Relaxed point defects in Ba3H2As4O14 (C2/c)

Each is one defect in a periodic cell, named by the atoms that it adds and removes. Nearby atoms may have rearranged, and its site needn't be the most stable one. Unless it was free, the lattice is the bulk crystal's, which may come from another functional.

One interstitial O atom (As24Ba18H12O85, charge -2), loosely relaxed in r2SCAN:
139
Lattice="-12.057 0 0.0506 -6.0285 12.5416 0.0253 4.0553 0 -13.8091" pbc="T T T"
O -0.352 6.218 -13.73
O -6.382 2.033 -13.616
O -6.423 10.428 -13.641
As -2.108 2.224 -13.358
As -7.864 6.451 -13.389
O -3.169 6.31 -13.287
O -9.253 10.308 -13.258
As -1.972 10.763 -13.303
O 2.865 2.03 -13.214
Ba -4.865 8.36 -13.055
Ba 1.308 4.22 -13.028
Ba -10.923 12.389 -13.023
O -2.602 3.541 -12.474
O -7.927 4.905 -12.403
O -1.988 0.767 -12.267
O -7.588 7.695 -12.298
O -2.095 9.249 -12.299
O -13.712 12.005 -12.169
O 0.777 0.609 -11.826
O -11.432 8.816 -11.838
O -5.257 4.665 -11.736
H -0.501 5.828 -11.346
As -0.712 0.553 -11.066
As -6.791 4.579 -11.12
O -0.387 4.884 -11.121
As -12.927 8.757 -11.108
O -5.094 1.53 -10.793
O -5.258 9.968 -10.788
H -5.831 2.196 -10.661
O -10.177 5.977 -10.569
H -6.094 10.745 -10.614
O -7.222 3.146 -10.373
O -1.426 7.385 -10.43
O -7.055 11.563 -10.367
Ba -9.026 1.02 -10.262
O -4.865 7.312 -10.306
Ba -9.151 8.636 -10.289
Ba -2.953 5.099 -10.239
O -10.809 11.439 -10.242
O 1.232 3.267 -10.009
H -6.135 6.432 -10.023
H -12.121 10.551 -9.96
O -0.835 1.727 -9.868
H 0.348 2.718 -9.942
O -6.943 5.811 -9.901
O -12.9 9.922 -9.811
As -11.18 4.982 -9.631
As -5.295 8.763 -9.575
As -5.202 0.331 -9.526
O -6.709 0.451 -8.84
O -6.794 8.756 -8.848
O -0.409 5.335 -8.623
O -4.36 3.539 -8.459
O -4.236 11.929 -8.469
O -3.977 0.744 -8.358
O -4.049 9.11 -8.396
O -9.964 4.929 -8.138
O -10.234 7.746 -8.059
Ba -7.148 4.143 -7.58
Ba -12.993 8.14 -7.587
Ba -7.082 12.499 -7.643
O -8.728 1.964 -7.363
As -4.031 2.301 -7.378
O -2.744 6.137 -7.403
As -3.991 10.645 -7.415
O -8.725 10.384 -7.347
As -9.973 6.358 -7.121
O -5.55 6.191 -7
O 0.515 1.959 -6.898
O -11.55 10.338 -6.941
O -2.488 2.177 -6.763
O -14.532 10.425 -6.71
O -8.445 6.244 -6.436
As -9.991 1.847 -6.262
O -5.298 2.15 -6.289
As -4.034 6.024 -6.338
As -10.019 10.208 -6.299
O -5.287 10.57 -6.343
Ba -6.961 0.005 -6.168
Ba -0.846 4.25 -6.228
Ba -6.99 8.44 -6.181
O -11.213 6.31 -5.972
O -4.059 7.596 -5.381
O -10.023 3.414 -5.301
O -10.095 11.796 -5.333
O -9.646 0.616 -5.175
O -3.734 4.792 -5.243
O -9.677 9.037 -5.15
O -7.279 3.713 -4.877
O -13.347 7.909 -4.897
O -7.333 12.14 -4.911
As -2.793 8.002 -4.259
As -8.772 3.839 -4.164
As -8.835 12.21 -4.213
O -1.048 2.614 -3.896
O -7.075 6.851 -3.88
H -1.813 1.976 -3.777
O -13.117 10.983 -3.84
H -7.824 6.194 -3.748
H -13.871 10.337 -3.717
O -3.215 1.106 -3.48
O -6.789 1.056 -3.411
Ba -4.998 3.231 -3.424
O -9.16 5.264 -3.391
Ba -10.977 7.366 -3.401
O -15.264 9.427 -3.437
O -6.764 9.488 -3.404
Ba -5.002 11.599 -3.441
O -12.831 5.245 -3.349
H -2.113 6.157 -3.12
H -8.171 10.385 -3.054
H -8.128 1.982 -3.042
O -2.875 6.806 -2.992
O -8.872 2.642 -2.901
O -8.907 11.048 -2.915
As -1.158 3.811 -2.634
As -7.165 8.061 -2.633
As -13.232 12.194 -2.58
O -2.656 3.684 -1.929
O -8.661 7.994 -1.927
O -14.745 12.017 -1.919
O -0.243 0.646 -1.568
O -6.286 4.866 -1.628
O -12.26 8.965 -1.568
O -5.886 7.659 -1.521
O -11.962 11.776 -1.466
O -11.961 3.435 -1.433
Ba -3.067 0.171 -0.659
Ba -15.061 8.445 -0.675
O -10.61 6.302 -0.612
O -7.418 1.708 -0.541
Ba -8.854 4.169 -0.529
As -5.949 6.098 -0.54
As -11.992 10.219 -0.487
O -16.778 10.567 -0.484
As -11.971 1.888 -0.437
O -4.67 2.357 -0.312
O -13.441 6.327 -0.248
O -7.54 10.621 -0.176

One interstitial O atom (As24Ba18H12O85, charge -1, atomic moments summing to 0.9 μB), loosely relaxed in r2SCAN:
139
Lattice="-12.057 0 0.0506 -6.0285 12.5416 0.0253 4.0553 0 -13.8091" pbc="T T T"
O -0.364 6.218 -13.769
O -6.407 2.053 -13.587
O -6.425 10.422 -13.641
As -2.056 2.228 -13.354
O -3.176 6.28 -13.264
As -7.902 6.495 -13.289
As -1.95 10.724 -13.31
O 2.839 2.008 -13.21
O -9.24 10.346 -13.206
Ba 1.233 4.169 -13.114
Ba -4.884 8.344 -13.055
Ba -10.936 12.432 -13.048
O -2.292 3.544 -12.368
O -7.946 4.916 -12.35
O -1.985 0.727 -12.303
O -2.025 9.19 -12.316
O -7.651 7.736 -12.191
O -13.699 11.962 -12.168
O 0.772 0.517 -11.829
O -11.354 8.815 -11.781
O -5.249 4.612 -11.743
As -0.728 0.454 -11.105
As -6.782 4.54 -11.115
O -0.223 5.111 -11.149
H -0.499 6.064 -11.072
As -12.866 8.758 -11.098
O -5.078 1.543 -10.782
O -5.219 9.949 -10.78
H -5.833 2.193 -10.66
O -10.256 5.771 -10.565
H -6.046 10.658 -10.626
O -7.227 3.109 -10.372
O -1.339 7.367 -10.41
O -7.117 11.479 -10.398
Ba -9.022 0.965 -10.292
O -4.832 7.29 -10.289
Ba -9.035 9.211 -10.272
Ba -2.981 5.085 -10.25
O -10.773 11.46 -10.232
H 0.185 2.489 -9.955
O 1.089 3.121 -10.048
H -6.141 6.399 -10.001
O -0.84 1.632 -9.891
O -6.912 5.748 -9.871
H -12.153 10.578 -9.949
O -12.923 9.945 -9.822
As -5.253 8.739 -9.556
As -5.177 0.352 -9.514
As -11.25 4.769 -9.532
O -6.693 0.438 -8.844
O -6.749 8.776 -8.83
O -0.544 5.066 -8.63
O -4.251 11.92 -8.477
O -4.335 3.543 -8.444
O -4.002 9.106 -8.394
O -3.962 0.755 -8.339
O -10.269 7.722 -8.281
O -10.001 4.894 -8.202
Ba -7.11 4.126 -7.566
Ba -13.027 8.194 -7.565
Ba -7.04 12.516 -7.616
O -8.73 1.978 -7.375
As -4.006 2.313 -7.354
O -2.739 6.169 -7.404
O -8.735 10.389 -7.432
As -3.982 10.651 -7.413
As -9.988 6.417 -7.248
O -5.544 6.196 -6.979
O -11.542 10.371 -6.985
O 0.512 2.002 -6.939
O -2.471 2.172 -6.726
O -14.517 10.453 -6.714
O -8.455 6.289 -6.595
As -10.003 1.866 -6.284
O -5.284 2.169 -6.277
As -4.02 6.044 -6.332
As -10.009 10.238 -6.349
O -5.272 10.559 -6.337
Ba -6.965 0.033 -6.161
Ba -0.877 4.265 -6.15
Ba -6.961 8.443 -6.174
O -11.237 6.374 -6.115
O -4.048 7.609 -5.364
O -10.056 11.814 -5.384
O -10.035 3.432 -5.319
O -9.67 0.631 -5.198
O -3.702 4.809 -5.242
O -9.668 9.037 -5.231
O -7.292 3.745 -4.877
O -13.34 7.917 -4.885
O -7.311 12.119 -4.915
As -8.79 3.848 -4.174
As -2.784 8.015 -4.24
As -8.818 12.212 -4.228
O -1.019 2.6 -3.875
O -7.111 6.853 -3.889
H -1.797 1.973 -3.764
O -13.109 10.993 -3.841
H -7.858 6.195 -3.745
H -13.859 10.342 -3.711
O -3.195 1.103 -3.494
O -6.794 1.073 -3.396
Ba -5 3.229 -3.427
O -9.199 5.275 -3.41
Ba -10.993 7.408 -3.415
O -15.253 9.441 -3.424
O -6.785 9.483 -3.406
Ba -4.993 11.598 -3.436
O -12.797 5.244 -3.343
H -2.111 6.166 -3.107
H -8.176 10.373 -3.081
H -8.147 1.997 -3.043
O -2.864 6.817 -2.974
O -8.923 11.03 -2.951
O -8.896 2.653 -2.911
As -1.15 3.815 -2.632
As -7.195 8.059 -2.635
As -13.234 12.202 -2.582
O -2.669 3.713 -1.972
O -8.695 7.991 -1.934
O -14.746 12.048 -1.917
O -0.237 0.643 -1.56
O -6.32 4.849 -1.622
O -12.302 8.997 -1.555
O -5.927 7.654 -1.516
O -11.984 3.445 -1.399
O -11.979 11.802 -1.443
Ba -3.051 0.125 -0.673
Ba -15.06 8.449 -0.654
Ba -8.919 4.213 -0.568
As -5.971 6.089 -0.545
O -10.643 6.365 -0.516
As -12.005 10.242 -0.47
O -16.761 10.562 -0.499
O -7.468 1.838 -0.444
As -11.987 1.885 -0.424
O -4.667 2.277 -0.408
O -13.467 6.337 -0.172
O -7.52 10.565 -0.172

One interstitial Ba atom (As24Ba19H12O84, charge +2), loosely relaxed in r2SCAN:
139
Lattice="-12.057 0 0.0506 -6.0285 12.5416 0.0253 4.0553 0 -13.8091" pbc="T T T"
O -3.531 2.189 -13.763
O -6.441 2.085 -13.574
As -1.875 2.258 -13.56
O -0.444 6.23 -13.577
O -6.478 10.489 -13.556
O 2.799 2.01 -13.273
As -7.921 6.509 -13.253
As -1.993 10.62 -13.316
O -3.261 6.18 -13.158
O -9.29 10.37 -13.156
Ba 1.195 4.151 -13.131
Ba -4.945 8.347 -13.118
Ba -11.094 12.36 -13.109
O -1.917 0.733 -12.455
O -1.399 3.43 -12.446
O -7.804 4.87 -12.378
O -2.05 9.085 -12.291
O -13.765 11.876 -12.189
O -7.648 7.708 -12.12
O 0.847 0.371 -11.969
O -11.346 8.907 -11.785
O -5.113 4.462 -11.569
As -0.67 0.254 -11.336
As -6.717 4.488 -11.091
As -12.842 8.775 -11.09
O -5.486 1.367 -10.784
O -11.161 5.672 -10.751
O -5.028 10.055 -10.814
H -5.855 10.63 -10.789
Ba -3.179 2.636 -10.706
H -6.239 2.093 -10.617
H -11.87 6.372 -10.638
O -7.214 11.424 -10.523
Ba -9.05 0.875 -10.315
O 1.197 3.043 -10.318
O -7.242 3.079 -10.338
O -1.11 7.343 -10.341
O -5.043 7.445 -10.337
Ba -9.041 9.3 -10.33
O -10.861 11.406 -10.187
O -0.787 1.464 -10.06
H 0.006 2.127 -10.147
H -6.306 6.466 -10.034
O -6.94 5.7 -9.869
Ba -3.135 5.855 -9.912
H -12.224 10.557 -9.913
O -13.025 9.96 -9.834
As -11.366 4.458 -9.526
As -5.271 8.903 -9.544
As -5.38 0.233 -9.442
O -0.893 4.452 -9.043
O -6.743 9.079 -8.813
O -6.849 0.326 -8.707
O -4.031 0.874 -8.521
O -4.222 3.602 -8.464
O -10.391 7.714 -8.497
O -3.967 9.124 -8.415
O -4.299 11.904 -8.44
O -10.229 4.867 -8.277
Ba -6.991 12.417 -7.631
Ba -7.142 4.161 -7.534
O -8.767 10.419 -7.481
O -8.778 2.036 -7.427
As -4.031 2.333 -7.355
As -10.12 6.485 -7.392
Ba -13.016 8.421 -7.45
As -3.998 10.655 -7.36
O -2.684 6.305 -7.348
O 0.462 2.076 -7.129
O -5.485 6.267 -7.123
O -11.562 10.592 -7.126
O -2.499 2.094 -6.771
O -8.577 6.309 -6.788
O -14.548 10.49 -6.63
As -10.089 1.893 -6.386
O -5.355 2.211 -6.357
As -10.069 10.331 -6.428
As -4.024 6.107 -6.336
O -11.381 6.41 -6.288
O -5.299 10.492 -6.317
Ba -0.937 4.255 -6.197
Ba -7.048 8.443 -6.172
Ba -7.077 0.11 -6.065
O -10.128 3.425 -5.367
O -3.745 4.778 -5.358
O -9.86 9.04 -5.379
O -10.072 11.864 -5.429
O -9.82 0.626 -5.322
O -4.104 7.598 -5.31
O -7.304 12.068 -4.982
O -7.376 3.694 -4.901
O -13.383 7.929 -4.844
As -8.804 12.198 -4.288
As -8.883 3.803 -4.209
As -2.822 7.996 -4.187
O -1.051 2.624 -3.932
O -7.115 6.754 -3.893
H -1.816 1.976 -3.81
H -7.885 6.122 -3.758
O -13.145 10.957 -3.825
H -13.902 10.309 -3.687
O -3.158 1.086 -3.538
Ba -5.018 3.245 -3.462
O -9.27 5.241 -3.453
Ba -5.019 11.562 -3.456
O -6.845 1.065 -3.358
O -12.829 5.258 -3.373
Ba -11.046 7.442 -3.407
O -15.281 9.419 -3.365
O -6.807 9.385 -3.407
H -8.167 10.314 -3.172
H -8.227 1.96 -3.071
H -2.122 6.136 -3.107
O -8.92 10.972 -3.051
O -2.899 6.764 -2.959
O -8.98 2.613 -2.937
As -1.163 3.818 -2.668
As -7.207 7.958 -2.629
As -13.267 12.168 -2.577
O -2.67 3.715 -1.98
O -8.721 7.88 -1.957
O -14.785 12.082 -1.913
O -0.196 0.623 -1.572
O -11.975 3.438 -1.458
O -6.308 4.734 -1.451
O -5.983 7.549 -1.462
O -12.305 8.989 -1.468
O -12.038 11.802 -1.408
O -4.803 2.023 -0.937
Ba -2.95 0.049 -0.821
Ba -9.106 4.295 -0.681
Ba -15.095 8.393 -0.631
As -12.003 1.896 -0.457
O -10.712 6.433 -0.542
O -16.799 10.475 -0.497
As -6.022 6.03 -0.414
As -12.048 10.264 -0.411
O -7.544 10.449 -0.21
O -13.514 6.309 -0.04

One interstitial Ba atom (As24Ba19H12O84, charge +1, atomic moments summing to 0.8 μB), loosely relaxed in r2SCAN:
139
Lattice="-12.057 0 0.0506 -6.0285 12.5416 0.0253 4.0553 0 -13.8091" pbc="T T T"
O -0.463 6.199 -13.628
O -6.487 10.45 -13.596
O -6.461 2.059 -13.539
As -1.897 2.233 -13.548
As -2.005 10.566 -13.382
O 2.776 1.998 -13.269
O -3.298 6.161 -13.251
As -7.931 6.477 -13.246
O -9.3 10.357 -13.187
Ba 1.154 4.13 -13.113
Ba -4.95 8.323 -13.125
Ba -11.122 12.332 -13.032
O -1.944 0.716 -12.447
O -1.449 3.418 -12.44
O -7.83 4.852 -12.359
O -2.048 9.016 -12.388
O -13.831 11.834 -12.261
O -7.674 7.691 -12.126
O 0.813 0.371 -11.971
O -11.354 8.77 -11.835
O -5.153 4.429 -11.55
As -0.696 0.277 -11.309
As -12.864 8.679 -11.158
As -6.755 4.464 -11.055
O -5.071 10.059 -10.839
H -5.895 10.642 -10.787
Ba -3.275 2.589 -10.685
O -11.172 5.659 -10.748
H -11.919 6.33 -10.66
O -5.489 1.231 -10.638
H -6.188 1.928 -10.487
O -7.228 11.437 -10.503
Ba -9.049 0.866 -10.361
O -1.164 7.245 -10.422
O -5.016 7.452 -10.377
Ba -9.077 9.309 -10.352
O 1.173 3.041 -10.298
O -7.312 3.108 -10.254
O -10.994 11.27 -10.253
H 0.008 2.162 -10.155
O -0.805 1.502 -10.064
H -6.313 6.482 -10.072
H -12.214 10.501 -10.053
O -6.935 5.722 -9.865
O -13.038 9.864 -9.924
Ba -3.185 5.812 -9.779
As -5.289 8.897 -9.574
As -11.366 4.464 -9.502
As -5.426 0.024 -9.237
O -0.876 4.487 -8.98
O -6.772 9.024 -8.853
O -7.079 0.031 -8.838
O -3.581 1.021 -8.529
O -10.38 7.716 -8.502
O -4.338 11.93 -8.462
O -4.028 3.677 -8.352
O -4.001 9.14 -8.431
O -10.203 4.877 -8.277
Ba -7.041 12.52 -7.603
Ba -7.04 4.158 -7.521
Ba -13.012 8.451 -7.496
O -8.754 10.435 -7.463
O -8.748 2.089 -7.403
As -10.092 6.489 -7.396
As -4.032 10.68 -7.386
As -3.875 2.293 -7.345
O -2.644 6.351 -7.266
O 0.486 2.144 -7.141
O -5.441 6.321 -7.148
O -11.55 10.576 -7.072
O -8.545 6.316 -6.802
O -14.586 10.495 -6.646
O -5.329 2.135 -6.511
As -10.074 1.942 -6.387
O -2.488 2.182 -6.42
As -10.041 10.349 -6.394
As -4.015 6.159 -6.294
O -11.343 6.441 -6.277
O -5.325 10.522 -6.332
Ba -0.929 4.302 -6.156
Ba -7.038 8.472 -6.199
Ba -7.094 0.133 -6.133
O -10.045 11.892 -5.415
O -9.829 0.659 -5.333
O -10.118 3.461 -5.348
O -3.782 4.866 -5.267
O -4.102 7.672 -5.301
O -9.81 9.064 -5.342
O -7.279 12.105 -4.951
O -7.356 3.711 -4.895
O -13.364 7.991 -4.86
As -8.783 12.232 -4.267
As -8.861 3.827 -4.201
As -2.801 8.053 -4.198
O -1.007 2.651 -3.892
O -7.128 6.794 -3.928
H -1.775 2.01 -3.797
H -7.882 6.147 -3.776
O -13.174 11.024 -3.845
H -13.911 10.358 -3.694
O -3.138 1.097 -3.479
Ba -4.989 3.216 -3.476
Ba -5.004 11.587 -3.463
O -9.247 5.265 -3.442
Ba -11.027 7.457 -3.422
O -6.79 9.412 -3.42
O -15.264 9.464 -3.356
O -6.852 1.109 -3.347
O -12.801 5.284 -3.335
H -8.153 10.333 -3.173
H -8.203 1.99 -3.059
H -2.093 6.177 -3.121
O -8.911 10.985 -3.051
O -2.868 6.809 -2.981
O -8.971 2.633 -2.937
As -7.206 7.986 -2.652
As -1.15 3.845 -2.634
As -13.283 12.21 -2.572
O -2.667 3.745 -1.971
O -8.721 7.909 -1.979
O -14.79 12.122 -1.888
O -0.205 0.633 -1.577
O -6.311 4.724 -1.525
O -5.976 7.546 -1.504
O -12.331 8.994 -1.519
O -11.977 3.451 -1.411
O -12.04 11.804 -1.428
O -4.796 2.017 -0.907
Ba -2.962 0.021 -0.797
Ba -9.108 4.269 -0.662
Ba -15.09 8.371 -0.65
As -6.038 6.012 -0.477
O -10.716 6.41 -0.53
O -16.787 10.459 -0.54
As -12.016 1.887 -0.44
As -12.061 10.256 -0.447
O -7.544 10.385 -0.303
O -13.518 6.273 -0.053
O -7.598 2.145 -0.005

One interstitial H atom (As24Ba18H13O84, charge +1), loosely relaxed in r2SCAN:
139
Lattice="-12.057 0 0.0506 -6.0285 12.5416 0.0253 4.0553 0 -13.8091" pbc="T T T"
O -6.499 2.1 -13.591
O -0.464 6.264 -13.595
O -6.497 10.436 -13.57
O 2.749 2.031 -13.266
As -1.975 2.323 -13.297
As -8.04 6.524 -13.279
As -1.983 10.677 -13.254
O -3.276 6.19 -13.19
O -9.299 10.419 -13.168
Ba 1.075 4.142 -13.133
Ba -11.012 12.529 -13.073
Ba -4.955 8.304 -13.037
O -2 0.747 -12.339
O -8.118 4.979 -12.269
O -2.004 9.101 -12.286
O -1.671 3.554 -12.199
O -7.735 7.757 -12.184
O -13.736 11.913 -12.113
O 0.745 0.453 -11.831
O -5.381 4.751 -11.751
O -11.299 8.783 -11.792
As -0.771 0.364 -11.17
As -6.895 4.603 -11.098
As -12.806 8.699 -11.106
O -5.094 1.622 -10.781
O -5.069 9.904 -10.754
H -5.852 2.263 -10.652
O -11.103 5.71 -10.689
H -11.881 6.348 -10.571
H -5.803 10.578 -10.64
Ba -8.979 9.502 -10.49
O 1.222 3.033 -10.415
O -1.145 7.28 -10.359
O -7.195 11.474 -10.382
Ba -9.023 0.935 -10.296
O -7.259 3.164 -10.335
Ba -3.004 5.128 -10.347
O -10.827 11.532 -10.297
O -4.837 7.262 -10.219
H -0.167 2.187 -10.033
H -12.168 10.59 -10.004
O -0.921 1.545 -9.901
H -6.264 6.425 -9.908
O -7.07 5.822 -9.822
O -12.884 9.905 -9.845
As -5.184 0.41 -9.53
As -11.254 4.414 -9.541
As -5.232 8.712 -9.492
H -8.506 6.839 -9.205
O -0.69 4.503 -8.892
O -6.677 0.507 -8.815
O -9.308 7.274 -8.819
O -6.755 8.823 -8.845
O -4.276 3.541 -8.45
O -4.366 11.913 -8.452
O -3.914 0.759 -8.392
O -9.947 4.682 -8.376
O -4.014 9.115 -8.312
Ba -13.299 8.38 -7.571
Ba -7.081 12.463 -7.577
Ba -6.941 3.961 -7.548
O -2.738 6.148 -7.492
As -9.811 6.228 -7.497
O -8.738 1.966 -7.406
As -3.955 2.293 -7.376
O -8.781 10.313 -7.385
As -4.079 10.689 -7.347
O 0.499 2.069 -7.102
O -5.554 6.211 -7.058
O -11.58 10.31 -6.979
O -11.309 6.634 -6.943
O -2.43 2.149 -6.731
O -14.611 10.545 -6.639
O -8.519 6.023 -6.498
As -10.054 1.876 -6.363
As -4.027 6.034 -6.416
O -5.241 2.127 -6.309
As -10.061 10.193 -6.304
O -5.366 10.531 -6.285
Ba -0.93 4.294 -6.217
Ba -7.012 8.393 -6.161
Ba -6.978 0.049 -6.143
O -4.018 7.603 -5.452
O -10.085 3.457 -5.403
O -9.797 0.64 -5.263
O -3.722 4.79 -5.334
O -10.117 11.758 -5.347
O -9.735 8.951 -5.222
O -7.332 3.7 -4.889
O -13.337 7.86 -4.9
O -7.365 12.085 -4.904
As -2.794 7.984 -4.272
As -8.85 3.845 -4.234
As -8.865 12.182 -4.207
O -1.097 2.634 -3.936
O -7.131 6.808 -3.855
H -1.851 1.985 -3.804
O -13.131 10.974 -3.838
H -7.901 6.167 -3.738
H -13.897 10.328 -3.724
O -3.238 1.079 -3.486
O -9.264 5.279 -3.479
O -15.256 9.422 -3.474
O -6.836 1.074 -3.383
Ba -5.031 3.237 -3.405
O -12.822 5.26 -3.396
O -6.826 9.437 -3.372
Ba -5.035 11.594 -3.432
Ba -11.066 7.464 -3.283
H -8.235 1.994 -3.092
H -2.16 6.143 -3.133
H -8.197 10.341 -3.072
O -8.978 2.652 -2.966
O -2.916 6.791 -3.009
O -8.955 10.988 -2.939
As -1.188 3.836 -2.677
As -7.233 8.012 -2.6
As -13.266 12.186 -2.593
O -2.697 3.76 -1.993
O -8.737 7.923 -1.906
O -14.774 12.073 -1.914
O -0.28 0.645 -1.581
O -12.014 3.451 -1.46
O -6.323 4.826 -1.528
O -12.374 9.024 -1.497
O -6 7.626 -1.436
O -12.027 11.823 -1.422
Ba -3.05 0.087 -0.692
Ba -9.098 4.273 -0.664
Ba -15.144 8.457 -0.688
O -4.747 2.203 -0.564
As -12.064 1.907 -0.461
O -10.799 6.381 -0.526
O -16.811 10.557 -0.467
As -6.036 6.074 -0.446
As -12.067 10.283 -0.433
O -7.561 2.164 -0.123
O -13.606 6.357 -0.144
O -7.565 10.506 -0.083

One interstitial H atom (As24Ba18H13O84, charge -1), loosely relaxed in r2SCAN:
139
Lattice="-12.057 0 0.0506 -6.0285 12.5416 0.0253 4.0553 0 -13.8091" pbc="T T T"
O -3.547 2.137 -13.763
O -6.495 10.328 -13.655
O -6.485 2.002 -13.596
O -3.297 6.179 -13.425
As -2.007 2.692 -13.31
As -1.972 10.694 -13.293
O 2.759 1.985 -13.217
As -7.99 6.483 -13.244
O -9.308 10.278 -13.208
Ba 1.075 4.088 -13.06
Ba -4.904 8.297 -13.055
Ba -10.833 12.506 -12.99
O -2.026 0.608 -12.341
O -8.004 4.908 -12.289
O -2.011 9.11 -12.323
O -7.671 7.708 -12.145
O -13.727 11.911 -12.133
O 0.718 0.354 -11.782
O -1.507 3.284 -11.789
O -5.264 4.59 -11.799
O -11.338 8.759 -11.77
As -0.849 0.278 -11.192
As -6.777 4.511 -11.122
As -12.855 8.696 -11.1
O -5.113 1.528 -10.722
O -11.146 5.716 -10.745
O -5.1 9.904 -10.75
H -5.878 2.174 -10.607
H -11.904 6.36 -10.605
H -5.892 10.564 -10.601
O -7.211 3.092 -10.354
O -1.224 7.266 -10.397
Ba -9.078 0.913 -10.324
O 1.297 3.092 -10.305
Ba -2.957 5.042 -10.299
O -4.756 7.261 -10.271
Ba -8.992 9.308 -10.323
O -7.174 11.372 -10.326
O -10.828 11.432 -10.209
H -0.269 2.139 -10.048
H -6.105 6.366 -9.999
H -12.188 10.539 -9.958
O -6.868 5.716 -9.867
O -0.895 1.412 -9.84
O -12.954 9.894 -9.839
As -5.232 0.318 -9.481
As -11.215 4.497 -9.495
As -5.189 8.69 -9.516
O -6.75 0.405 -8.82
O -0.653 4.591 -8.832
O -6.703 8.74 -8.838
O -10.322 7.731 -8.453
O -4.308 3.517 -8.441
O -9.97 4.929 -8.352
O -4.248 11.894 -8.426
O -4.013 0.708 -8.299
O -3.966 9.081 -8.333
Ba -7.067 4.12 -7.578
Ba -13.073 8.281 -7.55
Ba -7.024 12.458 -7.604
O -8.729 2.007 -7.379
O -2.697 6.167 -7.45
As -10.026 6.48 -7.375
O -8.737 10.363 -7.409
As -3.988 10.636 -7.353
As -4.01 2.278 -7.35
O 0.513 2.031 -7.017
O -5.514 6.211 -7.021
O -11.555 10.426 -7.012
O -2.48 2.117 -6.714
O -8.507 6.322 -6.715
O -14.53 10.452 -6.634
As -3.987 6.055 -6.38
As -10.02 1.875 -6.315
O -5.298 2.184 -6.276
O -11.32 6.353 -6.311
As -10.036 10.261 -6.349
O -5.288 10.53 -6.295
Ba -0.928 4.235 -6.169
Ba -6.98 8.436 -6.181
Ba -6.996 0.063 -6.15
O -10.069 3.441 -5.354
O -4.019 7.617 -5.41
O -10.067 11.829 -5.388
O -3.675 4.819 -5.29
O -9.757 9.02 -5.259
O -9.722 0.636 -5.225
O -7.318 3.782 -4.917
O -13.339 7.932 -4.87
O -7.325 12.139 -4.894
As -8.818 3.865 -4.217
As -2.793 8.021 -4.243
As -8.837 12.243 -4.223
O -1.065 2.638 -3.873
O -7.237 6.971 -3.937
O -13.171 11.009 -3.852
H -1.841 2.004 -3.763
H -7.893 6.244 -3.738
H -13.922 10.354 -3.718
O -3.224 1.14 -3.513
O -9.268 5.28 -3.458
O -6.796 1.085 -3.364
Ba -5.008 3.258 -3.439
Ba -11.032 7.426 -3.398
O -15.28 9.444 -3.431
O -6.847 9.554 -3.409
Ba -5.019 11.618 -3.396
O -12.817 5.267 -3.323
H -8.141 1.999 -3.105
H -2.131 6.167 -3.11
H -8.211 10.42 -3.071
O -8.895 2.654 -2.965
O -2.894 6.813 -2.992
O -8.976 11.062 -2.953
As -1.182 3.839 -2.613
As -7.271 8.133 -2.642
As -13.259 12.201 -2.581
O -2.699 3.755 -1.952
O -6.438 5.089 -2.038
O -8.772 8.057 -1.94
O -14.766 12.129 -1.897
O -0.334 0.632 -1.585
O -12.403 8.972 -1.588
O -6.015 7.736 -1.508
O -12.018 3.427 -1.394
O -12.031 11.763 -1.434
Ba -9.122 4.214 -0.683
As -6.081 6.063 -0.716
Ba -15.153 8.404 -0.654
Ba -3.179 0.09 -0.632
O -4.746 2.238 -0.494
O -10.77 6.368 -0.523
As -12.081 10.188 -0.479
O -16.795 10.557 -0.499
As -12.067 1.846 -0.427
H -6.254 4.084 -0.085
O -4.549 6.119 -0.053
O -13.581 6.323 -0.058
O -7.556 10.533 -0.125
